Relaxed surfaces of KAsSn (P-3m1)

Miller indices refer to the conventional cell with roughly a = 4.1 Å, c = 12.7 Å. A slab's termination, or an adsorbate's site, needn't be the most stable one. Unless it was free, the lattice is the bulk crystal's, which may come from another functional.

A (0001) slab (4 As, 4 K and 4 Sn atoms), relaxed in r2SCAN+rVV10:
12
Lattice="4.1034 0 0 0 7.1072 0 0 0 28.3438" pbc="T T F"
K 0 7.013 8.128
Sn 0 2.406 10.461
Sn 2.052 5.906 10.598
As 2.052 1.221 11.825
As 0 4.715 11.86
K 0 0.023 14.133
K 2.052 3.531 14.211
As 0 2.333 16.518
As 2.052 5.946 16.484
Sn 0 4.755 17.746
Sn 2.052 1.147 17.883
K 2.052 3.648 20.216

A (11-24) slab (12 As, 12 K and 12 Sn atoms), relaxed in r2SCAN+rVV10:
36
Lattice="7.1072 0 0 0 15.1913 0 0 0 25.1255" pbc="T T F"
K 3.751 6.151 7.47
Sn 2.777 9.442 8.304
K 3.481 14.663 8.259
As 2.468 3.026 8.413
Sn 5.019 3.013 8.36
As 4.629 11.185 8.707
K 0.298 5.495 9.623
Sn 5.784 8.885 9.572
As 5.991 0.977 9.707
K 7.015 13.012 9.965
As 1.095 9.948 10.319
Sn 1.22 2.013 10.569
As 2.381 14.901 11.31
Sn 2.41 7.734 11.368
K 3.711 4.263 11.53
K 3.507 11.848 11.724
Sn 4.71 0.804 12.136
As 4.743 8.855 12.116
Sn 5.951 6.629 12.989
As 5.918 13.769 13.01
K 0.047 10.776 13.401
K 6.95 3.17 13.595
As 1.172 7.723 13.815
Sn 1.144 14.89 13.758
Sn 2.333 5.42 14.557
As 2.459 12.676 14.807
K 3.646 9.612 15.16
As 4.67 6.456 15.418
K 3.256 1.938 15.502
Sn 4.877 13.739 15.553
As 6.032 11.439 16.418
As 1.085 4.407 16.712
Sn 5.642 4.42 16.766
Sn 0.777 13.182 16.821
K 0.073 7.961 16.866
K 6.909 1.282 17.655

A (10-10) slab (8 As, 8 K and 8 Sn atoms), relaxed in r2SCAN+rVV10 with the first 12 atoms held:
24
Lattice="4.1034 0 0 0 12.7838 0 0 0 30.959" pbc="T T F"
Sn 2.052 3.65 12.518
As 2.052 10.451 12.518
K 0 0 13.703
K 0 6.392 13.703
As 2.052 2.333 14.887
Sn 2.052 9.134 14.887
Sn 0 3.65 16.072
As 0 10.451 16.072
K 2.052 0 17.256
K 2.052 6.392 17.256
As 0 2.333 18.441
Sn 0 9.134 18.441
Sn 2.052 8.841 8.62
As 0 10.52 8.984
K 2.052 5.307 9.689
K 2.052 0.191 10.12
As 0 2.686 11.076
Sn 0 9.059 11.356
Sn 2.052 3.725 19.603
As 2.052 10.098 19.883
K 0 12.593 20.839
K 0 7.477 21.27
As 2.052 2.264 21.975
Sn 0 3.942 22.339

A (11-25) slab (28 As, 28 K and 28 Sn atoms), relaxed in r2SCAN+rVV10 with the first 30 atoms held:
84
Lattice="14.2145 0 0 3.5536 16.3909 0 0 0 26.7613" pbc="T T F"
As 5.923 13.074 11.64
As 13.03 13.074 11.64
K 7.107 9.971 11.78
K 14.214 9.971 11.78
As 8.292 6.867 11.921
As 15.399 6.867 11.921
Sn 8.292 14.101 12.465
Sn 15.399 14.101 12.465
K 3.554 1.133 12.581
K 10.661 1.133 12.581
Sn 2.369 4.556 12.697
Sn 9.476 4.556 12.697
As 9.476 11.79 13.24
As 16.584 11.79 13.24
K 3.554 8.686 13.381
K 10.661 8.686 13.381
As 4.738 5.583 13.521
As 11.845 5.583 13.521
Sn 4.738 12.817 14.065
Sn 11.845 12.817 14.065
K 3.554 16.24 14.181
K 10.661 16.24 14.181
Sn 5.923 3.272 14.297
Sn 13.03 3.272 14.297
As 5.923 10.506 14.841
As 13.03 10.506 14.841
K 7.107 7.402 14.981
K 14.214 7.402 14.981
As 1.185 4.299 15.121
As 8.292 4.299 15.121
K 13.645 6.463 7.673
Sn 6.289 7.613 8.199
As 15.529 9.24 8.397
K 4.161 4.001 8.541
Sn 13.062 9.772 8.499
K 6.928 13.251 8.547
K 13.844 13.461 8.497
As 8.081 9.419 8.694
As 2.434 0.295 9.055
Sn 4.959 0.358 9.092
As 9.564 0.402 9.221
Sn 12.109 0.362 9.213
K 10.479 3.732 9.243
Sn 9.372 7.17 9.375
Sn 2.344 6.975 9.497
As 16.623 14.405 10.016
K 3.448 11.231 10.079
K 10.393 11.286 10.12
As 9.533 14.482 10.052
As 11.828 8.126 10.205
As 4.648 8.107 10.285
K 14.637 2.608 10.482
K 7.252 2.451 10.85
Sn 4.716 15.4 11.028
Sn 5.945 5.807 11.1
Sn 13.037 5.834 11.104
Sn 11.833 15.403 11.106
Sn 2.381 1.97 15.655
Sn 9.499 1.973 15.733
Sn 15.392 11.539 15.657
Sn 8.269 11.566 15.662
K 6.962 14.922 15.912
K 13.792 14.765 16.279
As 9.567 9.266 16.476
K 3.822 6.087 16.641
As 2.387 9.247 16.556
As 4.682 2.891 16.709
As 11.806 2.968 16.745
K 10.767 6.142 16.683
Sn 11.871 10.398 17.265
Sn 4.842 10.203 17.387
As 1.097 0.581 17.541
Sn 12.767 0.62 17.548
K 3.736 13.641 17.518
Sn 5.702 0.624 17.669
As 8.227 0.687 17.707
As 6.133 7.954 18.067
K 7.286 4.122 18.214
K 10.054 13.372 18.221
K 14.585 3.912 18.265
Sn 15.367 7.601 18.263
As 12.9 8.133 18.364
Sn 7.925 9.76 18.563
K 14.783 10.91 19.088

A (01-11) slab (20 As, 20 K and 20 Sn atoms), relaxed in r2SCAN+rVV10:
60
Lattice="8.2067 0 0 -2.0517 13.2686 0 0 0 32.679" pbc="T T F"
K 0.005 4.494 7.753
Sn 2.019 9.277 8.63
Sn 6.177 9.297 8.616
As 4.089 10.95 8.821
As 0.005 11.009 8.797
K 4.108 0.283 9.296
K -0.014 0.185 9.392
As 1.989 2.746 9.853
As 6.213 2.751 9.85
Sn 4.101 4.101 10.704
Sn -0.002 4.085 11.036
K 2.084 6.86 11.186
K 6.122 6.865 11.173
Sn 0.009 10.091 11.43
Sn 4.096 10.085 11.469
As 2.052 11.697 12.274
As 6.157 11.676 12.281
K 2.057 1.068 12.779
K 6.148 1.071 12.78
As 4.103 3.618 13.45
As -0.001 3.486 13.663
Sn 2.039 5.108 14.37
Sn 6.167 5.109 14.368
K 0.002 8.078 14.585
K 4.101 8.059 14.618
Sn 2.052 11.036 14.915
Sn 6.155 11.028 14.914
As -0.007 12.62 15.676
As 4.111 12.62 15.675
K 4.103 1.951 16.236
K 0 1.856 16.443
As 2.059 4.455 17.003
As 6.148 4.455 17.004
Sn 0 6.04 17.764
Sn 4.104 6.048 17.765
K 2.05 8.997 18.094
K 6.158 9.017 18.061
Sn 0.013 11.968 18.309
Sn 4.092 11.967 18.311
As 4.104 0.321 19.016
As 0.001 0.189 19.229
K 2.046 2.739 19.9
K 6.162 2.736 19.899
As 0 5.379 20.405
As 4.102 5.4 20.398
Sn 2.043 6.985 21.249
Sn 6.162 6.991 21.21
K -0.032 10.216 21.493
K 4.137 10.21 21.506
Sn 2.053 12.99 21.643
Sn 6.158 12.975 21.975
As 2.114 1.061 22.826
As 6.097 1.056 22.829
K 4.117 3.622 23.287
K -0.005 3.524 23.383
As 2.047 6.067 23.882
As 6.169 6.126 23.858
Sn 0.032 7.798 24.049
Sn 4.082 7.779 24.063
K 2.047 12.581 24.926

A (11-25) slab (14 As, 14 K and 14 Sn atoms), relaxed in r2SCAN+rVV10 with the first 15 atoms held:
42
Lattice="7.1072 0 0 3.5536 16.3909 0 0 0 26.6452" pbc="T T F"
As 5.923 13.074 11.64
K 7.107 9.971 11.78
As 8.292 6.867 11.921
Sn 8.292 14.101 12.465
K 3.554 1.133 12.581
Sn 2.369 4.556 12.697
As 9.476 11.79 13.24
K 3.554 8.686 13.381
As 4.738 5.583 13.521
Sn 4.738 12.817 14.065
K 3.554 16.24 14.181
Sn 5.923 3.272 14.297
As 5.923 10.506 14.841
K 7.107 7.402 14.981
As 1.185 4.299 15.121
K 6.523 6.445 7.702
As 8.352 9.328 8.365
Sn 5.867 9.768 8.46
K 6.732 13.474 8.501
As 2.408 0.399 9.178
Sn 4.954 0.393 9.151
K 3.46 3.656 9.294
Sn 2.311 7.101 9.45
As 9.495 14.48 9.994
K 3.282 11.371 10.145
As 4.71 8.099 10.204
K 7.267 2.435 10.874
Sn 5.935 5.818 11.11
Sn 4.697 15.385 11.072
Sn 8.267 11.582 15.644
Sn 2.354 1.948 15.703
As 2.411 9.266 16.486
K 6.555 14.665 16.535
As 4.653 2.946 16.684
K 3.622 6.18 16.682
Sn 4.84 10.245 17.324
Sn 5.652 0.646 17.64
As 1.069 0.746 17.705
As 6.023 7.907 18.024
K 7.22 4.196 18.205
K 2.802 12.856 18.512
Sn 7.817 9.681 18.569

A (10-11) slab (20 As, 20 K and 20 Sn atoms), relaxed in r2SCAN+rVV10:
60
Lattice="8.2067 0 0 2.0517 13.2686 0 0 0 32.679" pbc="T T F"
K 8.212 0.715 8.055
Sn 4.09 9.092 8.504
Sn 8.225 9.114 8.491
K 4.107 5.391 8.949
K 8.202 5.512 9.112
As 2.059 10.662 9.311
As 6.152 10.565 9.351
As 2.046 2.679 9.657
As 6.163 2.672 9.656
K 4.179 12.675 11.057
K 8.135 12.669 11.055
Sn 6.159 8.477 11.196
Sn 2.045 8.565 11.171
Sn 4.106 3.003 11.335
Sn 8.207 3.009 11.352
As 4.112 9.479 12.72
As 8.195 9.49 12.726
K 2.063 5.392 12.855
K 6.147 5.351 12.908
As 8.206 0.937 13.074
As 4.106 0.967 13.11
Sn 2.033 1.9 14.572
Sn 6.175 1.898 14.579
K 2.052 11.351 14.571
K 6.153 11.361 14.589
Sn 4.097 7.622 14.73
Sn 8.213 7.626 14.728
As 2.054 8.566 16.223
As 6.153 8.562 16.212
K 4.096 4.236 16.333
K 8.214 4.274 16.346
As 4.101 13.213 16.456
As 8.208 13.216 16.467
Sn 8.213 0.887 17.949
Sn 4.097 0.883 17.951
Sn 2.07 6.609 18.107
Sn 6.135 6.612 18.1
K 4.103 10.427 18.108
K 8.209 10.417 18.09
As 8.204 7.543 19.569
As 4.104 7.573 19.605
K 2.041 3.118 19.824
K 6.163 3.158 19.771
As 2.043 12.3 19.959
As 6.166 12.288 19.953
Sn 4.103 5.501 21.327
Sn 8.204 5.507 21.344
Sn 6.152 0.033 21.483
Sn 4.11 13.213 21.508
K 1.976 9.103 21.622
K 6.227 9.109 21.624
As 2.057 5.831 23.022
As 6.147 5.838 23.023
As 8.21 11.213 23.328
As 4.096 11.117 23.368
K 4.108 2.998 23.567
K 8.203 3.119 23.73
Sn 2.065 12.687 24.175
Sn 6.137 12.664 24.188
K 4.098 7.795 24.624

A (10-12) slab (10 As, 10 K and 10 Sn atoms), relaxed in r2SCAN+rVV10:
30
Lattice="4.1034 0 0 0 14.6267 0 0 0 29.8579" pbc="T T F"
K 0 5.008 8.033
As 2.052 2.273 8.212
Sn 0 8.639 8.355
K 2.052 13.59 8.623
As 2.052 9.966 9.477
Sn 0 2.133 9.898
Sn 2.052 7.511 10.84
As 0 14.298 10.998
K 2.052 4.136 11.826
K 0 11.155 11.786
As 0 7.987 12.629
Sn 2.052 0.245 12.664
As 2.052 12.525 14.025
Sn 0 5.75 14.19
K 0 2.133 14.929
K 2.052 9.446 14.929
Sn 0 13.143 15.667
As 2.052 6.368 15.833
Sn 2.052 4.021 17.194
As 0 10.906 17.228
K 2.052 0.131 18.032
K 0 7.738 18.071
As 0 4.595 18.86
Sn 2.052 11.382 19.018
Sn 0 2.133 19.96
As 2.052 8.927 20.381
K 2.052 5.303 21.235
Sn 0 10.254 21.503
As 2.052 1.993 21.646
K 0 13.885 21.825

A (11-21) slab (24 As, 24 K and 24 Sn atoms), relaxed in r2SCAN+rVV10 with the first 26 atoms held:
72
Lattice="13.4262 0 0 -3.7623 13.7076 0 0 0 27.7146" pbc="T T F"
K 5.459 1.498 11.832
K 3.578 8.352 11.832
Sn 6.816 6.784 12.266
Sn 4.935 13.638 12.266
As 8.697 4.844 12.475
As 6.816 11.698 12.475
K 11.545 3.169 12.844
K 9.664 10.023 12.844
As 0.967 1.494 13.214
As -0.914 8.348 13.214
Sn 0.967 6.407 13.423
Sn -0.914 13.261 13.423
K 4.205 4.839 13.857
K 2.324 11.693 13.857
Sn 7.443 3.271 14.292
Sn 5.562 10.125 14.292
As 9.324 1.331 14.501
As 7.443 8.185 14.501
K 10.291 6.51 14.87
K 8.41 13.363 14.87
As -0.287 4.835 15.24
As -2.168 11.688 15.24
Sn 1.594 2.894 15.449
Sn -0.287 9.748 15.449
K 4.832 1.326 15.883
K 2.951 8.18 15.883
K 7.989 2.332 7.105
As 9.45 4.921 8.443
K 12.452 3.279 8.64
K 10.392 10.159 8.607
As 7.519 11.867 8.554
K 2.5 11.006 8.702
Sn 7.329 6.383 8.758
Sn 1.045 6.412 8.906
Sn 5.371 13.197 8.856
K 4.203 4.615 9.044
Sn -0.574 13.235 9.043
As 2.259 1.89 9.119
As 0.11 8.756 9.082
Sn 6.137 10.274 10.214
As 9.95 1.576 10.349
Sn 7.995 3.505 10.274
As 8.105 8.362 10.405
K 11.024 6.731 10.695
K 9.185 13.63 10.723
As 0.5 5.06 11.142
As -1.438 11.883 11.172
Sn 2.283 3.063 11.51
Sn 0.384 9.91 11.467
Sn 6.145 6.622 16.247
Sn 4.246 13.469 16.204
As 7.967 4.649 16.543
As 6.029 11.473 16.573
K 10.77 2.902 16.992
K 8.931 9.801 17.019
As -1.576 8.17 17.31
As 0.341 1.249 17.366
Sn -1.466 13.027 17.441
Sn 0.392 6.258 17.501
As 8.032 0.935 18.596
As 6.419 7.776 18.633
Sn 7.103 3.297 18.671
K 2.326 11.917 18.671
Sn 5.484 10.12 18.809
Sn 1.157 3.335 18.859
K 4.029 5.526 19.012
Sn -0.8 10.15 18.956
K 9.563 6.373 19.108
K 7.503 13.253 19.075
As -0.99 4.665 19.16
As -2.921 11.611 19.271
K 2.302 0.493 20.609

A (21-31) slab (16 As, 16 K and 16 Sn atoms), relaxed in r2SCAN+rVV10 with the first 21 atoms held:
48
Lattice="10.8565 0 0 3.8773 12.8542 0 0 0 27.4543" pbc="T T F"
Sn 3.877 3.115 11.66
K 10.081 12.293 11.723
Sn 12.407 8.616 11.787
As 8.53 1.712 12.412
K 6.204 5.796 12.391
As 3.877 9.879 12.37
Sn 10.856 2.975 12.995
Sn 8.53 8.476 13.123
K 6.204 12.152 13.059
As 4.653 1.571 13.748
K 2.326 5.655 13.727
As 10.856 9.739 13.706
Sn 6.979 2.834 14.331
K 13.183 12.012 14.395
Sn 4.653 8.336 14.459
As 6.979 9.599 15.042
As 0.775 1.431 15.084
K 9.306 5.515 15.063
Sn 3.102 2.694 15.667
K 9.306 11.872 15.731
Sn 11.632 8.195 15.795
K 5.156 5.848 8.382
As 4.658 10.036 8.371
Sn 2.591 8.513 8.665
K 6.994 12.737 8.968
As 5.477 2.677 9.611
As 11.536 10.163 9.645
Sn 9.518 8.441 9.853
K 11.313 5.097 10.024
Sn 7.97 2.92 10.101
K 13.97 12.399 10.159
Sn 5.456 8.657 10.517
As 1.531 2.002 10.995
As 7.753 10.066 10.965
As 3.147 9.166 16.547
As 7.776 1.279 16.55
Sn 10.152 2.611 16.993
K 4.796 6.233 17.193
K 5.383 11.661 17.218
Sn 7.603 8.555 17.424
Sn 5.879 2.817 17.611
As 3.921 1.049 17.785
As 10.087 8.789 17.873
K 11.661 5.93 18.385
K 12.387 11.299 18.403
Sn 2.052 2.589 18.928
As 10.841 1.016 19.1
K 8.414 2.903 19.98

A (11-23) slab (24 As, 24 K and 24 Sn atoms), relaxed in r2SCAN+rVV10 with the first 26 atoms held:
72
Lattice="14.2145 0 0 3.5536 14.1884 0 0 0 26.6515" pbc="T T F"
K 3.554 12.408 11.477
K 10.661 12.408 11.477
Sn 2.369 8.23 11.742
Sn 9.476 8.23 11.742
As 4.738 9.417 12.314
As 11.845 9.417 12.314
K 3.554 4.869 12.401
K 10.661 4.869 12.401
As 2.369 0.322 12.489
As 9.476 0.322 12.489
Sn 4.738 1.508 13.06
Sn 11.845 1.508 13.06
K 7.107 11.518 13.326
K 14.214 11.518 13.326
Sn 5.923 7.34 13.591
Sn 13.03 7.34 13.591
As 8.292 8.527 14.162
As 15.399 8.527 14.162
K 7.107 3.979 14.25
K 14.214 3.979 14.25
As 9.476 13.62 14.338
As 16.584 13.62 14.338
Sn 1.185 0.618 14.909
Sn 8.292 0.618 14.909
K 3.554 10.628 15.174
K 10.661 10.628 15.174
K 10.945 6.206 7.915
K 0.533 0.502 7.966
K 3.664 6.29 8.073
Sn 9.894 9.474 8.54
Sn 2.815 9.683 8.504
As 4.755 11.399 8.642
As 11.826 11.14 8.687
As 2.399 3.153 9.123
Sn 12.086 3.168 9.147
Sn 4.961 3.214 9.187
As 9.554 3.265 9.194
K 13.841 13.688 9.395
K 7.284 13.372 9.562
Sn 12.985 9.019 9.837
Sn 5.805 9.173 9.795
K 7.4 5.87 10.1
K 14.445 5.752 10.265
As 8.204 10.321 10.432
As 15.309 10.35 10.443
As 13.031 1.206 10.633
As 5.988 1.295 10.63
Sn 1.144 2.415 11.377
Sn 8.287 2.463 11.397
Sn 2.41 6.433 15.274
Sn 9.481 6.385 15.255
As 4.737 7.642 16.019
As 11.781 7.553 16.021
As 6.013 12.686 16.208
As 13.118 12.715 16.22
K 3.323 3.096 16.386
K 10.368 2.978 16.552
Sn 8.337 14.018 16.815
Sn 15.517 13.863 16.857
K 14.038 9.664 17.089
K 7.481 9.349 17.256
As 8.214 5.583 17.457
Sn 12.807 5.634 17.465
Sn 5.682 5.68 17.504
As 15.369 5.695 17.528
As 16.567 11.638 18.009
As 9.496 11.897 17.964
Sn 4.292 13.353 18.148
Sn 11.428 13.563 18.111
K 14.104 2.558 18.578
K 6.824 2.642 18.736
K 3.021 8.347 18.685

A (31-41) slab (22 As, 22 K and 22 Sn atoms), relaxed in r2SCAN+rVV10 with the first 29 atoms held:
66
Lattice="13.4262 0 0 -4.3893 14.1288 0 0 0 28.5684" pbc="T T F"
Sn -0.287 11.828 11.944
As 0.967 3.28 12.171
K 10.291 8.56 12.319
As 6.189 13.84 12.467
Sn 7.443 5.292 12.693
K 2.951 10.451 12.81
Sn 2.848 1.481 12.927
As -0.287 7.061 13.153
K 9.037 12.341 13.302
As 9.324 3.493 13.45
Sn 6.189 9.073 13.676
K 6.086 0.103 13.793
Sn 1.594 5.262 13.91
As -1.541 10.843 14.136
K 12.172 1.994 14.284
As 8.07 7.274 14.432
Sn 4.935 12.854 14.659
K 4.832 3.885 14.776
Sn 0.34 9.044 14.892
As 1.594 0.495 15.119
K 10.918 5.775 15.267
As 6.816 11.055 15.415
Sn 8.07 2.507 15.641
K 3.578 7.666 15.758
Sn -0.914 12.825 15.875
As 0.34 4.277 16.101
K 9.664 9.557 16.25
As 9.951 0.708 16.398
Sn 6.816 6.288 16.624
As 6.589 12.809 8.57
Sn 8.838 0.101 8.738
K 2.874 10.818 8.676
K 9.789 11.408 9.289
As 9.743 2.534 9.483
Sn 7.526 3.997 9.678
K 5.284 0.776 10.042
As -0.161 9.987 10.062
K 12.783 1.024 10.239
As 8.67 6.309 10.425
Sn 6.428 7.774 10.521
Sn 0.764 7.727 10.788
Sn 5.496 11.81 10.801
K 3.608 5.151 10.959
As -2.05 13.664 11.112
K 11.584 4.767 11.158
As 7.493 10.034 11.416
Sn 8.61 1.466 11.795
Sn 2.288 2.511 16.783
As -0.996 8.033 17.131
K 2.662 12.462 17.212
K 8.426 13.345 17.377
As 8.564 4.413 17.548
Sn 1.003 6.276 17.783
Sn 5.714 10.373 17.757
K 11.814 3.06 18.233
Sn 0.037 10.22 18.166
As -2.107 11.811 18.182
K 5.286 3.73 18.474
As 6.566 8.095 18.525
Sn -0.934 14.125 18.908
As 1.211 1.446 19.124
K 8.47 1.543 19.142
K 10.183 6.73 19.289
Sn 2.013 3.918 19.909
K 3.367 7.63 19.919
As -0.108 5.363 20.072
